Relaxed structures from a DFT study of Zn on Al's site in Al2O3 (R-3c)

They can include metastable forms and reference structures, such as a clean host or a free molecule. Learned potentials proposed many of the starting structures, and made any amorphous part.

A periodic cell (Al75O114Zn, charge -1), relaxed in DD-r2SCAN (32.2% exact exchange):
190
Lattice="4.7188 10.8976 -4.2966 7.0782 -9.5354 -4.2966 -11.797 -1.3622 -4.2966" pbc="T T T"
O -0.727 -1.474 -11.81
O 1.635 0.111 -11.818
O -0.913 1.364 -11.819
Al -0.001 0 -10.979
Al 0.003 -2.724 -10.502
Al -2.358 1.363 -10.504
Al 2.359 1.362 -10.508
O -1.637 -5.335 -9.664
O -3.806 -4.078 -9.659
O 0.912 -4.09 -9.666
O -1.634 -2.833 -9.666
O 3.078 -2.836 -9.673
O -3.988 -1.251 -9.671
O 0.723 -1.253 -9.671
O 5.442 -1.25 -9.672
O -1.445 -0.002 -9.672
O 3.274 -0.001 -9.677
O -3.989 1.254 -9.667
O 0.721 1.251 -9.677
O 5.442 1.253 -9.671
O -1.636 2.839 -9.673
O 3.082 2.835 -9.677
O -3.805 4.086 -9.668
O 0.912 4.086 -9.671
O -1.639 5.341 -9.666
Al -0.001 -5.452 -8.831
Al -4.724 -5.44 -8.824
Al -2.356 -1.36 -8.828
Al 2.359 -1.358 -8.831
Al 7.073 -1.36 -8.828
Al -4.718 2.722 -8.83
Al 0.003 2.722 -8.831
Al 4.714 2.723 -8.831
Al -2.362 6.813 -8.831
Al -4.716 -8.167 -8.358
Al -2.357 -4.088 -8.355
Al 2.357 -4.086 -8.357
Al -4.722 -0.009 -8.353
Al 0.008 0.004 -8.351
Al 4.71 0.005 -8.351
Al 9.437 0.003 -8.355
Al -2.358 4.087 -8.357
Al 2.359 4.077 -8.351
Al -4.727 8.172 -8.358
O -0.915 -9.537 -7.522
O -3.081 -8.283 -7.522
O -5.446 -6.701 -7.512
O -0.722 -6.703 -7.523
O 1.446 -5.45 -7.521
O -3.272 -5.445 -7.514
O -5.443 -4.201 -7.516
O -0.72 -4.199 -7.52
O 3.989 -4.196 -7.519
O -3.071 -2.618 -7.516
O 1.634 -2.621 -7.523
O 6.355 -2.612 -7.519
O -5.592 -1.39 -7.522
O -0.911 -1.361 -7.52
O 3.811 -1.383 -7.548
O 8.521 -1.351 -7.516
O -3.081 -0.112 -7.519
O 1.641 -0.116 -7.533
O 6.352 -0.108 -7.52
O -5.423 1.479 -7.515
O -0.744 1.477 -7.548
O 3.997 1.48 -7.533
O 8.714 1.476 -7.52
O -3.27 2.729 -7.519
O 1.438 2.722 -7.533
O 6.17 2.725 -7.523
O -5.442 3.977 -7.52
O -0.728 3.981 -7.523
O 4.01 3.992 -7.548
O 8.715 3.978 -7.521
O -7.797 5.56 -7.516
O -3.085 5.559 -7.521
O 1.635 5.556 -7.52
O -5.632 6.808 -7.512
O -0.917 6.809 -7.52
O -3.085 8.063 -7.523
Al -7.08 -6.81 -6.683
Al -2.36 -6.811 -6.682
Al 2.36 -6.811 -6.683
Al -4.707 -2.732 -6.682
Al 0.002 -2.725 -6.68
Al 4.718 -2.722 -6.685
Al 9.437 -2.71 -6.683
Al -7.063 1.368 -6.681
Al -2.357 1.361 -6.685
Al 7.077 1.364 -6.68
Al -4.72 5.447 -6.683
Al -0.002 5.447 -6.68
Al 4.716 5.447 -6.685
Al -2.36 9.535 -6.682
Al 2.359 1.362 -6.607
Al 2.357 -9.533 -6.205
Al -4.721 -5.452 -6.205
Al -0.001 -5.451 -6.207
Al 4.715 -5.443 -6.209
Al -7.057 -1.355 -6.212
Al -2.355 -1.362 -6.203
Al 2.363 -1.362 -6.216
Al 7.075 -1.358 -6.203
Al -9.455 2.739 -6.212
Al -4.712 2.724 -6.209
Al -0.002 2.721 -6.216
Al 4.716 2.727 -6.216
Al -2.362 6.812 -6.207
Al 2.357 6.806 -6.203
Al 7.074 6.805 -6.209
O 3.085 -8.063 -5.37
O 0.916 -6.814 -5.377
O 5.627 -6.807 -5.37
O -1.639 -5.56 -5.376
O 3.081 -5.56 -5.371
O -8.717 -3.983 -5.37
O -3.997 -3.981 -5.37
O 0.721 -3.984 -5.37
O 5.439 -3.974 -5.369
O -6.162 -2.726 -5.367
O -1.449 -2.733 -5.375
O 3.271 -2.733 -5.376
O -8.716 -1.474 -5.378
O -3.988 -1.477 -5.362
O 0.719 -1.486 -5.376
O 5.444 -1.475 -5.37
O -1.64 0.109 -5.37
O 3.129 0.067 -5.445
O 0.852 1.343 -5.445
O -8.523 1.362 -5.378
O -3.803 1.363 -5.369
O 5.646 1.366 -5.376
O -6.35 2.616 -5.37
O -1.644 2.62 -5.376
O 3.095 2.676 -5.445
O -3.996 4.197 -5.371
O 0.712 4.207 -5.376
O 5.449 4.199 -5.376
O -1.452 5.454 -5.37
O 3.273 5.452 -5.37
O 0.717 6.707 -5.375
O 5.44 6.698 -5.369
O 3.074 8.278 -5.362
O 0.91 9.537 -5.37
O 7.79 -5.543 -5.343
O -6.336 0.111 -5.343
Al 4.721 -8.173 -4.534
Al -2.36 -4.092 -4.532
Al 2.356 -4.087 -4.534
Al -9.438 0 -4.545
Al -4.709 -0.001 -4.527
Al 0.023 0.011 -4.541
Al 4.697 0.015 -4.541
Al -2.359 4.089 -4.534
Al 2.356 4.06 -4.541
Al 4.713 8.164 -4.527
Al 2.359 -6.813 -4.06
Al -4.722 -2.726 -4.058
Al -0.007 -2.718 -4.056
Al 4.715 -2.717 -4.062
Al -7.074 1.356 -4.061
Al -2.351 1.361 -4.062
Al 4.713 5.442 -4.062
Al 0.008 5.451 -4.056
Zn 2.359 1.362 -3.897
O 1.638 -5.345 -3.222
O -0.917 -4.088 -3.223
O 3.806 -4.087 -3.223
O 1.632 -2.855 -3.219
O -3.092 -2.843 -3.219
O -5.439 -1.255 -3.217
O -0.768 -1.274 -3.225
O 3.993 -1.256 -3.222
O 1.358 -0.12 -3.187
O -3.277 0.003 -3.219
O 4.143 1.237 -3.187
O -5.44 1.255 -3.216
O -0.725 1.256 -3.222
O -3.084 2.834 -3.223
O 1.575 2.97 -3.187
O -0.93 4.1 -3.219
O 3.809 4.086 -3.222
O 1.639 5.387 -3.225
Al -2.372 -1.369 -2.386
Al 2.356 -1.379 -2.384
Al -0.013 2.735 -2.384
Al -0.005 -0.022 -1.916
O -1.64 -0.113 -1.071
O 0.721 1.473 -1.081
O 0.905 -1.38 -1.046

A periodic cell (Al75O114Zn, net moment 1 μB), relaxed in r2SCAN:
190
Lattice="4.7594 10.9914 -4.332 7.1392 -9.6175 -4.332 -11.8986 -1.3739 -4.332" pbc="T T T"
O -0.733 -1.489 -11.908
O 1.649 0.112 -11.915
O -0.921 1.374 -11.916
Al -0.001 -0.001 -11.073
Al 0.002 -2.749 -10.586
Al -2.378 1.374 -10.588
Al 2.379 1.374 -10.592
O 3.302 0 -9.751
O 0.729 1.262 -9.753
O -1.65 2.861 -9.751
O 3.108 2.86 -9.755
O 0.921 4.123 -9.755
O -1.648 -5.383 -9.747
O -3.837 -4.121 -9.746
O 0.922 -4.122 -9.744
O -1.649 -2.861 -9.746
O 3.109 -2.855 -9.742
O -4.024 -1.263 -9.75
O 0.728 -1.263 -9.748
O 5.485 -1.263 -9.744
O -1.457 0 -9.749
O -4.025 1.264 -9.747
O 5.488 1.263 -9.75
O -3.836 4.121 -9.746
O -1.652 5.386 -9.746
Al -4.762 -5.492 -8.903
Al 0.003 -5.496 -8.904
Al -2.376 -1.374 -8.905
Al 2.376 -1.367 -8.911
Al 7.137 -1.374 -8.904
Al -4.757 2.747 -8.905
Al 0.002 2.749 -8.914
Al 4.757 2.749 -8.912
Al -2.382 6.87 -8.904
Al -4.758 -8.242 -8.419
Al -2.379 -4.122 -8.422
Al 2.379 -4.121 -8.422
Al -4.751 0.001 -8.421
Al 0.002 0.002 -8.422
Al 4.76 0.007 -8.423
Al 9.519 -0.001 -8.422
Al -2.38 4.124 -8.423
Al 2.381 4.123 -8.427
Al -4.767 8.24 -8.42
O -0.923 -9.619 -7.584
O -3.108 -8.355 -7.586
O -5.491 -6.758 -7.581
O -0.728 -6.761 -7.586
O -3.301 -5.495 -7.583
O 1.459 -5.496 -7.582
O -5.489 -4.235 -7.58
O -0.729 -4.236 -7.583
O 4.027 -4.229 -7.578
O -3.103 -2.639 -7.58
O 1.646 -2.638 -7.582
O 6.409 -2.637 -7.579
O -5.651 -1.387 -7.582
O -0.92 -1.374 -7.582
O 3.839 -1.37 -7.575
O 8.596 -1.375 -7.58
O -3.105 -0.112 -7.581
O 1.655 -0.113 -7.587
O 6.41 -0.112 -7.581
O -5.472 1.491 -7.578
O -0.74 1.489 -7.597
O 4.03 1.487 -7.591
O 8.791 1.485 -7.581
O 6.221 2.746 -7.584
O -3.297 2.752 -7.58
O 1.449 2.754 -7.6
O -5.488 4.011 -7.58
O -0.732 4.016 -7.584
O 4.041 4.022 -7.605
O 8.791 4.01 -7.581
O -7.868 5.602 -7.579
O -3.111 5.608 -7.579
O 1.65 5.606 -7.583
O -5.681 6.866 -7.573
O -0.925 6.87 -7.58
O -3.112 8.133 -7.583
Al -7.14 -6.87 -6.74
Al -2.38 -6.869 -6.743
Al 2.379 -6.869 -6.739
Al -4.75 -2.754 -6.737
Al -0.008 -2.753 -6.739
Al 4.762 -2.747 -6.734
Al 9.521 -2.743 -6.738
Al -7.119 1.386 -6.733
Al -2.38 1.373 -6.739
Al 2.373 1.394 -6.727
Al 7.142 1.373 -6.739
Al -4.76 5.494 -6.739
Al -0.001 5.499 -6.741
Al 4.759 5.496 -6.744
Al -2.381 9.617 -6.741
Al 2.378 -9.616 -6.254
Al -4.762 -5.497 -6.257
Al 0 -5.498 -6.256
Al 4.752 -5.49 -6.255
Al -2.379 -1.373 -6.255
Al 2.36 -1.394 -6.269
Al 7.14 -1.373 -6.255
Al -4.751 2.75 -6.256
Al -0.012 2.76 -6.271
Al 4.77 2.752 -6.271
Al -2.382 6.87 -6.255
Al 2.379 6.87 -6.257
Al 7.137 6.863 -6.255
Al -7.127 -1.37 -6.244
Al -9.515 2.757 -6.247
O 3.149 0.092 -5.459
O 0.87 1.35 -5.49
O 3.114 2.694 -5.498
O 3.11 -8.132 -5.414
O 0.924 -6.871 -5.42
O 5.676 -6.867 -5.414
O -1.653 -5.606 -5.421
O 3.107 -5.606 -5.414
O 7.866 -5.603 -5.406
O -8.791 -4.014 -5.414
O -4.031 -4.013 -5.415
O 0.727 -4.014 -5.415
O 5.486 -4.008 -5.413
O -1.461 -2.752 -5.419
O -6.216 -2.749 -5.412
O 3.297 -2.749 -5.415
O -8.794 -1.485 -5.423
O -4.027 -1.488 -5.41
O 0.724 -1.492 -5.417
O 5.491 -1.484 -5.411
O -6.397 0.112 -5.393
O -1.655 0.111 -5.415
O -8.596 1.37 -5.425
O -3.836 1.376 -5.413
O 5.69 1.376 -5.419
O -6.406 2.638 -5.416
O -1.655 2.642 -5.418
O -4.03 4.236 -5.414
O 0.724 4.236 -5.419
O 5.495 4.235 -5.419
O -1.461 5.497 -5.414
O 3.304 5.502 -5.418
O 0.727 6.758 -5.415
O 5.489 6.755 -5.413
O 3.103 8.351 -5.409
O 0.918 9.617 -5.414
Al 4.759 -8.246 -4.572
Al -2.381 -4.123 -4.574
Al 2.376 -4.124 -4.571
Al -9.52 -0.002 -4.58
Al -4.752 0 -4.567
Al 0 -0.002 -4.571
Al 4.782 0.008 -4.555
Al -2.381 4.123 -4.573
Al 2.388 4.117 -4.598
Al 4.754 8.235 -4.568
Al 2.381 -6.872 -4.091
Al -4.761 -2.748 -4.089
Al -0.005 -2.749 -4.087
Al 4.756 -2.745 -4.087
Al -7.135 1.369 -4.087
Al -2.379 1.374 -4.092
Al -0.002 5.494 -4.092
Al 4.761 5.491 -4.094
Zn 2.383 1.364 -4.015
O -0.925 -4.123 -3.25
O -0.763 -1.281 -3.252
O 4.029 -1.259 -3.25
O -0.732 1.263 -3.253
O 3.837 4.115 -3.256
O 1.651 5.391 -3.253
O 1.653 -5.389 -3.249
O 3.838 -4.122 -3.248
O -3.116 -2.865 -3.247
O 1.647 -2.875 -3.246
O -5.488 -1.265 -3.244
O 1.382 -0.103 -3.223
O -3.304 0.002 -3.246
O -5.487 1.264 -3.243
O 4.152 1.255 -3.222
O -3.11 2.861 -3.249
O 1.605 2.941 -3.239
O -0.93 4.126 -3.246
Al -2.392 -1.379 -2.406
Al 2.378 -1.392 -2.401
Al -0.03 2.744 -2.394
Al -0.005 -0.022 -1.921
O 0.915 -1.389 -1.06
O -1.654 -0.114 -1.081
O 0.728 1.485 -1.093

A periodic cell (Al75O114Zn, charge -1), relaxed in r2SCAN:
190
Lattice="4.7594 10.9914 -4.332 7.1392 -9.6175 -4.332 -11.8986 -1.3739 -4.332" pbc="T T T"
O -0.733 -1.486 -11.907
O 1.649 0.112 -11.916
O -0.921 1.376 -11.917
Al -0.001 0 -11.071
Al 0.003 -2.748 -10.586
Al -2.378 1.375 -10.588
Al 2.379 1.374 -10.592
O 3.104 -2.861 -9.753
O -4.023 -1.261 -9.751
O 0.73 -1.264 -9.751
O 5.488 -1.261 -9.752
O -1.457 -0.002 -9.752
O 3.302 -0.001 -9.757
O 0.728 1.262 -9.757
O 5.488 1.264 -9.751
O -1.651 2.863 -9.753
O 3.108 2.86 -9.757
O 0.92 4.121 -9.751
O -1.652 -5.381 -9.743
O -3.839 -4.113 -9.738
O 0.92 -4.125 -9.746
O -1.648 -2.857 -9.746
O -4.024 1.265 -9.747
O -3.838 4.121 -9.747
O -1.653 5.387 -9.746
Al -4.765 -5.487 -8.898
Al -0.001 -5.499 -8.906
Al -2.376 -1.371 -8.903
Al 2.38 -1.37 -8.905
Al 7.134 -1.372 -8.903
Al -4.758 2.745 -8.905
Al 0.003 2.745 -8.905
Al 4.755 2.746 -8.905
Al -2.382 6.871 -8.906
Al -4.757 -8.237 -8.425
Al -2.378 -4.123 -8.422
Al 2.378 -4.121 -8.424
Al -4.763 -0.009 -8.419
Al 0.009 0.004 -8.417
Al 4.75 0.005 -8.417
Al 9.518 0.003 -8.422
Al -2.379 4.122 -8.424
Al 2.379 4.111 -8.417
Al -4.768 8.243 -8.425
O -0.923 -9.619 -7.584
O -3.108 -8.355 -7.584
O -5.493 -6.758 -7.574
O -0.728 -6.761 -7.585
O -3.301 -5.492 -7.575
O 1.459 -5.498 -7.583
O -5.49 -4.238 -7.578
O -0.727 -4.235 -7.582
O 4.024 -4.232 -7.581
O -3.098 -2.64 -7.577
O 1.648 -2.643 -7.585
O 6.41 -2.634 -7.581
O -5.641 -1.401 -7.583
O -0.919 -1.373 -7.582
O 3.844 -1.395 -7.611
O 8.594 -1.362 -7.577
O -3.107 -0.113 -7.581
O 1.656 -0.117 -7.594
O 6.407 -0.109 -7.582
O -5.47 1.492 -7.577
O -0.751 1.49 -7.611
O 4.032 1.492 -7.594
O 8.789 1.488 -7.582
O 1.45 2.746 -7.594
O 6.224 2.749 -7.585
O -3.298 2.753 -7.581
O -5.489 4.012 -7.582
O -0.734 4.016 -7.585
O 4.045 4.026 -7.611
O 8.79 4.012 -7.583
O -7.865 5.608 -7.578
O -3.111 5.607 -7.583
O 1.65 5.604 -7.582
O -5.68 6.866 -7.574
O -0.925 6.868 -7.582
O -3.112 8.132 -7.585
Al -7.141 -6.869 -6.74
Al -2.38 -6.87 -6.739
Al 2.381 -6.87 -6.74
Al -4.748 -2.755 -6.74
Al 0.002 -2.748 -6.736
Al 4.759 -2.745 -6.742
Al 9.518 -2.734 -6.74
Al -7.124 1.38 -6.738
Al -2.378 1.373 -6.742
Al 2.379 1.374 -6.659
Al 7.138 1.376 -6.736
Al -4.76 5.494 -6.74
Al -0.002 5.494 -6.736
Al 4.757 5.494 -6.742
Al -2.38 9.617 -6.739
Al 2.377 -9.615 -6.254
Al -4.761 -5.499 -6.254
Al -0.001 -5.498 -6.256
Al 4.755 -5.49 -6.258
Al -7.118 -1.367 -6.261
Al -2.375 -1.373 -6.252
Al 2.382 -1.374 -6.266
Al 7.135 -1.37 -6.252
Al -4.753 2.748 -6.258
Al -0.002 2.745 -6.266
Al -9.537 2.763 -6.261
Al 4.757 2.75 -6.266
Al -2.382 6.871 -6.256
Al 2.377 6.865 -6.252
Al 7.135 6.863 -6.258
O 3.155 0.067 -5.49
O 0.86 1.355 -5.49
O 3.123 2.699 -5.49
O 3.112 -8.132 -5.414
O 0.925 -6.873 -5.421
O 5.676 -6.866 -5.415
O -1.653 -5.608 -5.42
O 3.108 -5.608 -5.415
O 7.857 -5.591 -5.387
O -8.792 -4.017 -5.415
O -4.031 -4.015 -5.414
O 0.727 -4.018 -5.415
O 5.486 -4.008 -5.413
O -1.461 -2.756 -5.419
O 3.299 -2.757 -5.42
O -6.215 -2.75 -5.412
O -8.791 -1.487 -5.423
O -4.023 -1.489 -5.406
O 0.725 -1.499 -5.42
O 5.49 -1.487 -5.414
O -6.391 0.112 -5.387
O -1.654 0.11 -5.414
O -8.597 1.374 -5.423
O -3.835 1.374 -5.413
O 5.694 1.377 -5.42
O -6.405 2.638 -5.414
O -1.658 2.642 -5.42
O -4.031 4.234 -5.415
O 0.719 4.243 -5.42
O 5.496 4.235 -5.42
O -1.464 5.501 -5.415
O 3.301 5.498 -5.414
O 0.723 6.765 -5.419
O 5.487 6.755 -5.413
O 3.101 8.35 -5.406
O 0.918 9.619 -5.414
Al 4.762 -8.243 -4.574
Al -2.38 -4.127 -4.571
Al 2.376 -4.122 -4.573
Al -9.519 0 -4.585
Al -4.75 -0.001 -4.566
Al 0.026 0.013 -4.581
Al 4.735 0.016 -4.581
Al -2.379 4.124 -4.573
Al 2.377 4.092 -4.581
Al 4.754 8.235 -4.566
Al 2.379 -6.872 -4.092
Al -4.762 -2.75 -4.09
Al -0.007 -2.741 -4.087
Al 4.756 -2.74 -4.094
Al -7.135 1.368 -4.093
Al -2.372 1.372 -4.094
Al 0.009 5.497 -4.087
Al 4.753 5.489 -4.094
Zn 2.379 1.374 -3.918
O -0.774 -1.285 -3.251
O 1.653 5.433 -3.251
O 1.653 -5.39 -3.249
O -0.925 -4.123 -3.249
O 3.838 -4.122 -3.25
O -3.118 -2.868 -3.245
O 1.646 -2.88 -3.245
O -5.486 -1.266 -3.243
O 4.027 -1.267 -3.249
O 1.37 -0.122 -3.214
O -3.305 0.003 -3.246
O 4.179 1.247 -3.214
O -5.487 1.265 -3.242
O -0.731 1.267 -3.249
O -3.11 2.858 -3.25
O 1.589 2.996 -3.214
O -0.938 4.135 -3.245
O 3.842 4.121 -3.249
Al -2.393 -1.381 -2.408
Al 2.377 -1.391 -2.406
Al -0.014 2.758 -2.406
Al -0.005 -0.023 -1.929
O 0.913 -1.392 -1.055
O -1.654 -0.114 -1.079
O 0.727 1.486 -1.091

A periodic cell (Al75O114Zn, net moment 1 μB), relaxed in HSEsol:
190
Lattice="4.73 10.9236 -4.3021 7.0951 -9.5581 -4.3021 -11.8251 -1.3654 -4.3021" pbc="T T T"
O -0.726 -1.48 -11.832
O 1.64 0.112 -11.835
O -0.917 1.365 -11.835
Al -0.001 -0.002 -10.997
Al 0 -2.733 -10.517
Al -2.364 1.366 -10.516
Al 2.364 1.365 -10.52
O -1.639 -5.349 -9.678
O -3.813 -4.095 -9.678
O 0.917 -4.097 -9.679
O -1.64 -2.845 -9.68
O 3.087 -2.84 -9.678
O -4 -1.254 -9.684
O 0.721 -1.255 -9.685
O 5.45 -1.254 -9.676
O -1.448 -0.003 -9.686
O 3.282 0 -9.682
O -4.002 1.254 -9.68
O 0.723 1.252 -9.688
O 5.452 1.253 -9.678
O -1.643 2.847 -9.688
O 3.088 2.843 -9.685
O -3.813 4.095 -9.679
O 0.916 4.097 -9.687
O -1.643 5.352 -9.68
Al 2.359 -1.362 -8.851
Al -0.003 2.731 -8.853
Al -4.733 -5.459 -8.84
Al 0.003 -5.464 -8.842
Al -2.362 -1.367 -8.844
Al 7.092 -1.364 -8.842
Al -4.727 2.729 -8.841
Al 4.725 2.729 -8.848
Al -2.364 6.828 -8.841
Al -4.729 -8.191 -8.363
Al -2.364 -4.098 -8.364
Al 2.363 -4.097 -8.366
Al -4.721 -0.001 -8.361
Al -0.004 0.003 -8.368
Al 4.727 0.005 -8.362
Al 9.459 -0.001 -8.365
Al -2.366 4.099 -8.367
Al 2.361 4.097 -8.37
Al -4.734 8.192 -8.363
O -0.745 1.484 -7.559
O -0.918 -9.56 -7.529
O -3.088 -8.306 -7.533
O -5.456 -6.716 -7.529
O -0.723 -6.718 -7.531
O -3.282 -5.462 -7.529
O 1.448 -5.463 -7.528
O -5.453 -4.212 -7.526
O -0.724 -4.212 -7.529
O 4.002 -4.204 -7.526
O -3.08 -2.623 -7.527
O 1.636 -2.624 -7.532
O 6.369 -2.617 -7.526
O -5.606 -1.386 -7.529
O -0.916 -1.365 -7.53
O 3.81 -1.363 -7.522
O 8.541 -1.364 -7.528
O -3.085 -0.114 -7.53
O 1.642 -0.121 -7.542
O 6.369 -0.111 -7.528
O -5.435 1.483 -7.525
O 3.998 1.479 -7.53
O 8.737 1.477 -7.53
O -3.28 2.736 -7.529
O 1.44 2.737 -7.547
O 6.179 2.727 -7.53
O -5.455 3.985 -7.528
O -0.727 3.99 -7.533
O 4.005 3.986 -7.531
O 8.735 3.984 -7.53
O -7.819 5.571 -7.528
O -3.09 5.575 -7.528
O 1.641 5.574 -7.53
O -5.648 6.825 -7.526
O -0.919 6.828 -7.527
O -3.091 8.082 -7.529
Al -7.096 -6.828 -6.693
Al -2.365 -6.828 -6.696
Al 2.365 -6.827 -6.691
Al -4.717 -2.74 -6.689
Al -0.008 -2.736 -6.693
Al 4.73 -2.729 -6.687
Al 9.46 -2.725 -6.691
Al -7.074 1.368 -6.687
Al -2.366 1.366 -6.697
Al 2.336 1.371 -6.688
Al 7.101 1.362 -6.691
Al -4.731 5.461 -6.693
Al -0.001 5.463 -6.693
Al 4.728 5.462 -6.691
Al -2.365 9.558 -6.691
Al 2.363 -9.557 -6.21
Al -4.732 -5.464 -6.214
Al 0 -5.464 -6.213
Al 4.723 -5.456 -6.214
Al -7.074 -1.356 -6.203
Al -2.365 -1.365 -6.213
Al 2.346 -1.389 -6.229
Al 7.095 -1.365 -6.212
Al -9.457 2.738 -6.2
Al -4.724 2.733 -6.213
Al -0.014 2.734 -6.23
Al 4.749 2.726 -6.227
Al -2.367 6.828 -6.213
Al 2.363 6.828 -6.214
Al 7.093 6.82 -6.212
O 0.86 1.339 -5.472
O 3.088 -8.08 -5.375
O 0.916 -6.828 -5.375
O 5.643 -6.825 -5.378
O -1.641 -5.575 -5.378
O 3.086 -5.574 -5.377
O 7.815 -5.57 -5.368
O -8.736 -3.989 -5.376
O -4.005 -3.988 -5.377
O 0.722 -3.987 -5.377
O 5.451 -3.982 -5.375
O -6.174 -2.732 -5.373
O -1.448 -2.733 -5.379
O 3.278 -2.732 -5.378
O -8.736 -1.478 -5.385
O -4 -1.481 -5.37
O 0.721 -1.483 -5.382
O 5.454 -1.476 -5.373
O -6.354 0.114 -5.35
O -1.65 0.112 -5.381
O 3.13 0.096 -5.422
O -8.541 1.361 -5.385
O -3.811 1.367 -5.375
O 5.657 1.365 -5.379
O -6.368 2.62 -5.377
O -1.649 2.624 -5.382
O 3.083 2.661 -5.43
O -4.007 4.211 -5.376
O 0.717 4.211 -5.383
O 5.456 4.205 -5.378
O -1.451 5.464 -5.376
O 3.281 5.464 -5.377
O 0.721 6.717 -5.377
O 5.452 6.712 -5.376
O 3.086 8.303 -5.376
O 0.916 9.559 -5.376
Al 0 0.013 -4.565
Al 4.728 -8.193 -4.539
Al -2.364 -4.097 -4.54
Al 2.362 -4.098 -4.538
Al -9.46 -0.002 -4.547
Al -4.72 0 -4.533
Al 4.757 0.008 -4.511
Al -2.367 4.098 -4.541
Al 2.356 4.106 -4.541
Al 4.727 8.188 -4.539
Al 2.364 -6.829 -4.063
Al -4.73 -2.731 -4.06
Al -0.002 -2.729 -4.061
Al 4.729 -2.73 -4.06
Al -7.089 1.36 -4.06
Al -2.364 1.367 -4.067
Al -0.006 5.464 -4.064
Al 4.729 5.456 -4.062
Zn 2.378 1.365 -3.998
O 1.64 -5.355 -3.225
O -0.918 -4.097 -3.226
O 3.811 -4.097 -3.226
O 1.64 -2.852 -3.223
O -3.091 -2.845 -3.224
O -5.451 -1.256 -3.218
O -0.739 -1.259 -3.23
O 4.01 -1.254 -3.227
O 1.396 -0.081 -3.22
O -3.282 0.003 -3.223
O 4.139 1.239 -3.195
O -5.451 1.255 -3.217
O -0.722 1.256 -3.233
O -3.09 2.844 -3.226
O 1.596 2.921 -3.214
O -0.927 4.103 -3.223
O 3.81 4.089 -3.23
O 1.638 5.362 -3.228
Al -2.372 -1.367 -2.39
Al 2.377 -1.385 -2.38
Al -0.027 2.732 -2.38
Al -0.01 -0.01 -1.91
O 0.915 -1.372 -1.066
O -1.645 -0.112 -1.075
O 0.724 1.477 -1.087
